Relaxed point defects in BiNbRb2O6 (P4mm)

Each is one defect in a periodic cell, named by the atoms that it adds and removes. Nearby atoms may have rearranged, and its site needn't be the most stable one. Unless it was free, the lattice is the bulk crystal's, which may come from another functional.

Nb in place of one Rb atom (Bi8Nb9O48Rb15, charge +4), loosely relaxed in r2SCAN:
80
Lattice="-11.6106 0 0 0 -11.6106 0 -5.8053 -5.8053 8.4766" pbc="T T T"
O -10.112 -7.294 0.018
O -7.309 -7.296 0.019
Bi -11.585 -5.807 0.045
Bi -5.824 -5.807 0.04
O -4.321 -4.317 0.013
O -1.489 -4.318 0.004
Bi -11.557 -0.023 0.002
Bi -5.859 -0.022 0.003
O -1.485 -10.164 0.134
O -4.314 -7.341 0.056
O -1.499 -7.341 0.055
O -10.079 -4.278 0.069
O -7.339 -4.286 0.062
O -4.334 -1.495 0.075
O -1.471 -1.502 0.072
O -4.334 -10.163 0.155
Nb -8.702 -8.762 0.187
Nb -2.899 -2.921 0.247
Nb -2.899 -8.723 0.255
O -8.713 -1.833 1.819
O -8.707 -8.843 2.047
O -10.982 -11.709 2.133
O -6.471 -11.712 2.144
Rb -2.903 -11.651 2.144
Rb -11.567 -8.743 2.13
Rb -5.843 -8.733 2.135
Rb -8.711 -5.783 2.129
Rb -11.521 -2.92 2.122
Rb -5.889 -2.917 2.122
O -2.906 -2.922 2.077
O -2.905 -8.699 2.173
O -11.596 -5.852 2.176
O -5.839 -5.813 2.177
Rb -2.907 -5.801 2.159
Nb -8.691 -11.952 2.908
O -9.884 -10.444 4.031
O -7.508 -10.417 4.041
O -13.057 -13.119 4.113
O -4.363 -13.113 4.122
O -13.078 -10.11 4.138
O -9.918 -13.04 4.173
O -7.493 -13.026 4.194
O -4.335 -10.111 4.156
O -10.15 -7.388 4.183
O -7.274 -7.376 4.19
O -13.096 -4.298 4.199
O -10.112 -4.279 4.229
O -7.299 -4.265 4.22
O -4.318 -4.298 4.216
Bi -11.65 -11.622 4.266
Bi -5.761 -11.616 4.28
Nb -14.511 -8.7 4.25
O -13.122 -7.334 4.286
O -4.297 -7.335 4.298
Bi -11.644 -5.826 4.26
Bi -5.769 -5.819 4.26
Nb -14.51 -14.55 4.386
Nb -8.704 -8.644 4.351
Nb -8.71 -14.691 4.658
O -14.512 -14.468 6.223
O -8.713 -8.774 6.179
O -14.508 -8.808 6.301
Rb -11.541 -8.75 6.348
Rb -5.871 -8.75 6.349
Rb -14.515 -5.756 6.317
O -11.464 -5.767 6.329
O -5.925 -5.757 6.328
Rb -11.64 -14.504 6.431
Rb -5.772 -14.502 6.432
Rb -14.512 -11.651 6.39
O -11.576 -11.627 6.358
O -5.827 -11.627 6.368
O -8.717 -14.605 6.473
Rb -8.708 -11.611 6.52
Rb -8.703 -5.908 6.501
O -15.97 -7.335 8.144
O -13.058 -7.334 8.149
Nb -14.512 -8.642 8.223
O -15.916 -15.916 8.377
O -13.115 -15.914 8.357

Bi in place of one O atom (Bi9Nb8O47Rb16, charge +1), loosely relaxed in r2SCAN:
80
Lattice="-11.6106 0 0 0 -11.6106 0 -5.8053 -5.8053 8.4766" pbc="T T T"
Bi -0.008 -11.606 0.01
O -1.506 -4.25 0.043
O -10.083 -1.492 0.019
Nb -2.99 -8.706 0.122
Bi -5.76 -5.761 0.056
O -4.273 -4.272 0.12
Nb -8.712 -2.996 0.099
O -4.268 -1.495 0.073
O -1.492 -1.479 0.058
O -10.085 -10.073 0.323
Nb -2.878 -2.878 0.284
O -8.515 -8.494 1.851
Rb -8.371 -12.179 2.041
O -3.063 -8.672 2.003
Rb -12.139 -8.412 2.04
O -8.676 -3.065 1.982
O -11.586 -11.563 2.073
O -5.769 -11.589 2.097
Rb -5.833 -8.711 2.135
O -11.583 -5.796 2.055
Rb -8.723 -5.818 2.142
O -5.843 -5.835 2.144
Rb -5.801 -2.919 2.148
Rb -2.904 -11.551 2.158
Rb -2.918 -5.804 2.153
Rb -11.542 -2.901 2.161
O -2.864 -2.861 2.207
Bi -9.803 -9.886 2.534
O -9.995 -13.182 4.143
O -7.886 -10.158 4.092
O -13.243 -10.034 4.15
O -10.15 -8.105 4.083
Bi -5.775 -11.667 4.24
Bi -11.658 -5.786 4.238
O -13.098 -4.263 4.245
O -7.233 -4.341 4.23
O -4.259 -4.264 4.229
Nb -14.485 -14.497 4.282
O -7.246 -13.184 4.287
O -13.103 -13.118 4.31
O -4.255 -13.093 4.275
Bi -11.664 -11.657 4.349
O -4.445 -10.033 4.279
O -13.237 -7.284 4.275
O -4.404 -7.259 4.267
Bi -5.716 -5.703 4.265
O -10.018 -4.37 4.286
Nb -8.701 -14.559 4.446
Nb -14.571 -8.699 4.434
O -7.242 -7.158 4.36
Nb -8.443 -8.489 4.768
O -14.528 -14.545 6.316
Rb -11.566 -14.533 6.349
O -8.716 -14.527 6.318
Rb -14.533 -11.566 6.344
O -5.895 -11.511 6.347
O -14.552 -8.719 6.313
Rb -5.82 -14.491 6.413
Rb -8.732 -11.634 6.43
Rb -11.639 -8.712 6.428
O -11.531 -5.87 6.372
Rb -14.495 -5.824 6.415
O -5.737 -5.733 6.403
O -11.555 -11.511 6.485
Rb -5.736 -8.668 6.501
Rb -8.69 -5.727 6.499
O -8.686 -8.68 6.561
Nb -14.404 -14.393 8.27
O -13.065 -13.069 8.33
O -13.14 -15.93 8.403
O -10.141 -15.92 8.448
O -7.302 -15.877 8.443
O -15.918 -13.135 8.379
O -10.166 -13.117 8.418
O -7.404 -13.063 8.421
Bi -5.84 -11.604 8.443
O -13.119 -10.163 8.429
O -15.922 -10.135 8.411
O -13.058 -7.397 8.413
Bi -11.609 -5.831 8.454

Bi in place of one O atom (Bi9Nb8O47Rb16, charge +3), loosely relaxed in r2SCAN:
80
Lattice="-11.6106 0 0 0 -11.6106 0 -5.8053 -5.8053 8.4766" pbc="T T T"
O -10.086 -10.151 0.004
O -1.505 -10.112 0.002
Bi -5.753 -5.761 0.001
O -4.271 -4.278 0.027
O -1.498 -4.254 0.029
O -10.111 -1.509 0.012
O -4.261 -1.495 0.047
Nb -2.981 -8.709 0.099
Nb -8.706 -2.987 0.095
O -1.456 -1.458 0.146
Nb -2.882 -2.887 0.173
O -7.503 -10.046 0.272
O -10.007 -7.579 0.315
O -3.061 -8.679 1.976
O -8.682 -3.056 1.973
Rb -8.469 -12.141 2.141
O -5.772 -11.621 2.099
Rb -2.911 -11.534 2.126
O -11.24 -11.236 2.13
Rb -5.816 -8.675 2.135
Rb -12.143 -8.467 2.14
O -11.616 -5.773 2.111
Rb -8.672 -5.823 2.123
O -5.812 -5.834 2.116
Rb -2.919 -5.822 2.127
Rb -11.529 -2.912 2.126
Rb -5.82 -2.923 2.124
O -2.896 -2.897 2.129
Bi -9.64 -9.646 2.169
O -7.629 -9.96 3.851
O -10.016 -7.55 3.906
O -13.07 -13.067 4.104
Nb -2.883 -2.879 4.081
O -10.112 -13.131 4.188
O -4.246 -13.106 4.223
Bi -5.787 -11.636 4.22
O -13.126 -10.101 4.188
O -4.338 -10.041 4.243
O -4.324 -7.262 4.247
Bi -11.633 -5.788 4.226
Bi -5.741 -5.746 4.238
O -7.289 -4.352 4.218
O -13.096 -4.257 4.201
O -4.267 -4.263 4.226
O -7.301 -13.201 4.276
Bi -11.609 -11.613 4.3
O -10.155 -10.11 4.275
O -13.148 -7.28 4.292
O -7.249 -7.246 4.34
O -10.064 -4.38 4.258
Nb -8.696 -14.567 4.431
Nb -14.557 -8.705 4.431
Nb -8.566 -8.529 4.703
O -14.456 -14.463 6.207
Rb -11.554 -14.523 6.289
O -8.727 -14.539 6.29
Rb -14.522 -11.56 6.295
O -5.817 -11.602 6.349
O -14.53 -8.715 6.293
O -11.583 -5.816 6.343
O -5.79 -5.793 6.343
Rb -5.817 -14.501 6.38
O -11.617 -11.618 6.369
Rb -8.698 -11.622 6.366
Rb -11.62 -8.699 6.377
Rb -14.497 -5.826 6.369
O -8.656 -8.658 6.529
Rb -5.741 -8.711 6.452
Rb -8.705 -5.745 6.462
Nb -14.363 -14.395 8.028
O -10.188 -15.891 8.421
O -13.074 -13.077 8.415
O -10.17 -13.092 8.377
O -7.389 -13.119 8.431
O -15.862 -10.173 8.42
O -13.069 -10.148 8.371
O -13.098 -7.355 8.423
Bi -5.793 -5.803 8.425
Bi -5.835 -11.617 8.476
Bi -11.614 -5.836 8.47

Bi in place of one O atom (Bi9Nb8O47Rb16, charge +5), loosely relaxed in r2SCAN:
80
Lattice="-11.6106 0 0 0 -11.6106 0 -5.8053 -5.8053 8.4766" pbc="T T T"
O -10.124 -10.099 0.026
O -1.503 -10.101 0.003
Bi -5.755 -5.761 0.009
O -4.275 -4.263 0.019
O -1.484 -4.269 0.027
O -10.102 -1.492 0.021
O -4.272 -1.472 0.026
Bi -5.822 -0.027 0.003
Nb -2.992 -8.722 0.109
Nb -8.712 -2.991 0.108
O -1.465 -1.463 0.135
O -7.49 -10.103 0.201
O -10.075 -7.471 0.175
Nb -2.888 -2.894 0.18
O -3.062 -8.674 1.965
O -8.682 -3.058 1.965
O -5.739 -11.672 2.126
Rb -2.894 -11.539 2.131
O -11.23 -11.229 2.131
Bi -9.672 -9.69 2.147
Rb -5.844 -8.694 2.136
Rb -12.156 -8.429 2.131
O -5.815 -5.851 2.115
Rb -8.687 -5.846 2.13
Rb -2.93 -5.821 2.129
O -11.659 -5.745 2.118
Rb -11.535 -2.896 2.133
Rb -5.819 -2.933 2.128
O -2.898 -2.896 2.13
Rb -8.431 -12.155 2.151
O -7.488 -10.068 4.039
O -10.084 -7.519 4.009
O -13.075 -13.069 4.116
Nb -2.892 -2.89 4.077
O -10.094 -13.125 4.184
O -4.263 -13.092 4.228
Bi -5.794 -11.625 4.24
O -13.113 -10.086 4.183
O -10.104 -10.139 4.243
O -4.377 -10.079 4.209
O -4.342 -7.283 4.244
Bi -11.623 -5.801 4.234
Bi -5.75 -5.753 4.231
O -10.065 -4.391 4.212
O -13.08 -4.263 4.22
O -7.277 -4.332 4.204
O -4.259 -4.267 4.23
O -7.248 -13.157 4.291
Bi -11.614 -11.624 4.315
O -13.162 -7.251 4.27
O -7.282 -7.267 4.31
Nb -8.704 -14.569 4.442
Nb -14.557 -8.711 4.44
Nb -8.563 -8.569 4.708
O -14.445 -14.467 6.222
Rb -11.555 -14.517 6.293
O -8.725 -14.541 6.283
Rb -14.51 -11.562 6.295
O -5.754 -11.536 6.348
O -14.542 -8.728 6.284
O -5.782 -5.785 6.335
Rb -5.818 -14.501 6.366
O -11.599 -11.605 6.377
Rb -8.692 -11.623 6.38
Rb -11.62 -8.697 6.378
Rb -14.502 -5.825 6.366
O -11.559 -5.782 6.351
Rb -5.745 -8.697 6.452
O -8.657 -8.644 6.518
Rb -8.705 -5.75 6.453
Nb -14.385 -14.385 8.028
O -10.211 -15.892 8.426
O -13.082 -13.102 8.433
O -10.146 -13.076 8.377
O -7.339 -13.077 8.389
O -15.902 -10.207 8.428
O -13.087 -10.157 8.373
O -13.081 -7.352 8.401
Bi -5.811 -5.811 8.409
Bi -5.831 -11.621 8.472

Bi in place of one O atom (Bi9Nb8O47Rb16, charge +2, atomic moments summing to 0.9 μB), loosely relaxed in r2SCAN:
80
Lattice="-11.6106 0 0 0 -11.6106 0 -5.8053 -5.8053 8.4766" pbc="T T T"
Bi -11.616 -11.611 0.013
O -10.085 -1.491 0.011
Nb -2.99 -8.71 0.123
Bi -5.761 -5.764 0.052
O -4.274 -4.278 0.102
O -1.499 -4.253 0.055
Nb -8.709 -2.998 0.104
O -4.269 -1.494 0.07
O -1.492 -1.475 0.082
Nb -2.881 -2.881 0.283
O -10.09 -10.08 0.365
O -8.515 -8.516 1.86
Rb -8.383 -12.151 2.028
O -3.055 -8.675 2
Rb -12.125 -8.396 2.027
O -8.686 -3.056 1.979
O -11.55 -11.551 2.103
O -5.766 -11.591 2.105
Rb -5.83 -8.711 2.137
O -11.588 -5.778 2.081
Rb -8.722 -5.827 2.142
O -5.843 -5.832 2.147
Rb -2.924 -5.807 2.15
Rb -5.808 -2.92 2.145
Rb -2.908 -11.554 2.158
Rb -11.548 -2.901 2.158
O -2.879 -2.871 2.208
Bi -9.814 -9.877 2.572
O -7.866 -10.152 4.098
O -13.179 -10.033 4.148
O -10.14 -8.047 4.088
O -10.013 -13.142 4.159
Bi -5.781 -11.664 4.239
Bi -11.668 -5.777 4.238
O -7.253 -4.338 4.229
O -4.271 -4.269 4.234
Nb -14.51 -14.508 4.282
O -7.255 -13.181 4.274
O -13.124 -13.129 4.3
O -4.272 -13.102 4.279
Bi -11.694 -11.69 4.339
O -4.416 -10.046 4.267
O -13.213 -7.276 4.265
O -4.381 -7.265 4.268
Bi -5.719 -5.709 4.265
O -10.037 -4.37 4.27
O -13.111 -4.271 4.253
Nb -8.701 -14.559 4.443
Nb -14.564 -8.701 4.429
O -7.228 -7.164 4.357
Nb -8.436 -8.48 4.77
O -14.541 -14.549 6.326
O -8.723 -14.526 6.304
Rb -14.542 -11.573 6.347
O -5.891 -11.507 6.34
O -14.54 -8.724 6.297
Rb -11.573 -14.539 6.351
Rb -5.826 -14.49 6.415
Rb -8.731 -11.628 6.427
O -11.555 -11.523 6.447
Rb -11.628 -8.716 6.425
O -11.515 -5.88 6.352
Rb -14.497 -5.828 6.413
O -5.74 -5.731 6.402
Rb -5.73 -8.669 6.498
Rb -8.685 -5.729 6.497
O -8.67 -8.671 6.563
Nb -14.407 -14.4 8.275
O -13.072 -13.067 8.333
O -13.135 -15.933 8.392
O -10.141 -15.923 8.439
O -15.929 -13.138 8.398
O -10.172 -13.117 8.415
O -7.405 -13.056 8.413
Bi -5.839 -11.605 8.446
O -13.114 -10.166 8.42
O -15.921 -10.14 8.414
O -13.057 -7.394 8.407
O -7.3 -15.88 8.459
Bi -11.608 -5.833 8.451

Bi in place of one Rb atom (Bi9Nb8O48Rb15, charge +2), loosely relaxed in r2SCAN:
80
Lattice="-11.6106 0 0 0 -11.6106 0 -5.8053 -5.8053 8.4766" pbc="T T T"
Bi -11.599 -11.613 0.013
Bi -5.814 -11.612 0.013
O -4.317 -10.119 0.026
O -1.491 -10.116 0.007
O -10.111 -7.299 0.019
O -7.308 -7.301 0.026
O -1.491 -7.297 0.005
Bi -11.599 -5.807 0.035
Bi -5.812 -5.808 0.034
O -10.115 -4.303 0.024
O -7.304 -4.301 0.008
O -4.315 -4.309 0
O -4.316 -1.485 0.025
O -1.494 -1.486 0.029
Nb -8.706 -8.745 0.188
Nb -2.9 -8.703 0.225
Nb -8.706 -2.873 0.192
Nb -2.9 -2.914 0.225
O -11.333 -11.607 2.128
O -6.088 -11.611 2.13
O -8.711 -8.831 2.061
O -2.906 -8.697 2.063
Rb -8.708 -5.809 2.143
O -2.907 -2.907 2.063
O -8.711 -2.789 2.062
Rb -2.905 -11.614 2.153
Rb -11.61 -8.706 2.151
Rb -5.802 -8.702 2.152
O -11.593 -5.81 2.161
O -5.808 -5.805 2.161
Rb -2.904 -5.808 2.167
Rb -11.61 -2.901 2.151
Rb -5.802 -2.902 2.152
Bi -8.707 -11.604 2.691
O -10.001 -12.963 4.086
O -7.42 -12.961 4.089
O -10 -10.254 4.096
O -7.416 -10.251 4.084
O -13.095 -13.113 4.19
O -4.326 -13.112 4.197
O -13.095 -10.103 4.181
O -4.324 -10.104 4.19
O -13.108 -7.308 4.24
O -10.137 -7.324 4.219
O -7.281 -7.324 4.221
O -13.109 -4.298 4.227
O -10.135 -4.284 4.223
O -7.281 -4.281 4.213
O -4.309 -4.299 4.247
Bi -11.657 -11.612 4.273
Bi -5.758 -11.61 4.276
O -4.309 -7.304 4.25
Bi -11.648 -5.806 4.258
Bi -5.766 -5.805 4.259
Nb -8.708 -14.607 4.417
Nb -14.512 -14.527 4.439
Nb -14.512 -8.698 4.439
Nb -8.708 -8.61 4.419
O -8.71 -14.494 6.245
O -8.711 -8.716 6.247
O -14.513 -14.49 6.285
O -14.514 -8.728 6.284
Rb -11.603 -14.507 6.417
Rb -5.809 -14.505 6.416
Rb -14.514 -11.613 6.43
O -11.582 -11.625 6.365
Rb -8.708 -11.612 6.446
O -5.821 -11.615 6.367
Rb -11.604 -8.717 6.416
Rb -5.808 -8.717 6.416
Rb -14.514 -5.811 6.408
O -11.556 -5.824 6.353
Rb -8.708 -5.806 6.447
O -5.837 -5.82 6.354
O -15.918 -15.922 8.433
O -13.109 -15.921 8.421
O -15.918 -7.294 8.434
O -13.111 -7.293 8.439
O -10.122 -13.102 8.475
O -7.298 -10.113 8.469
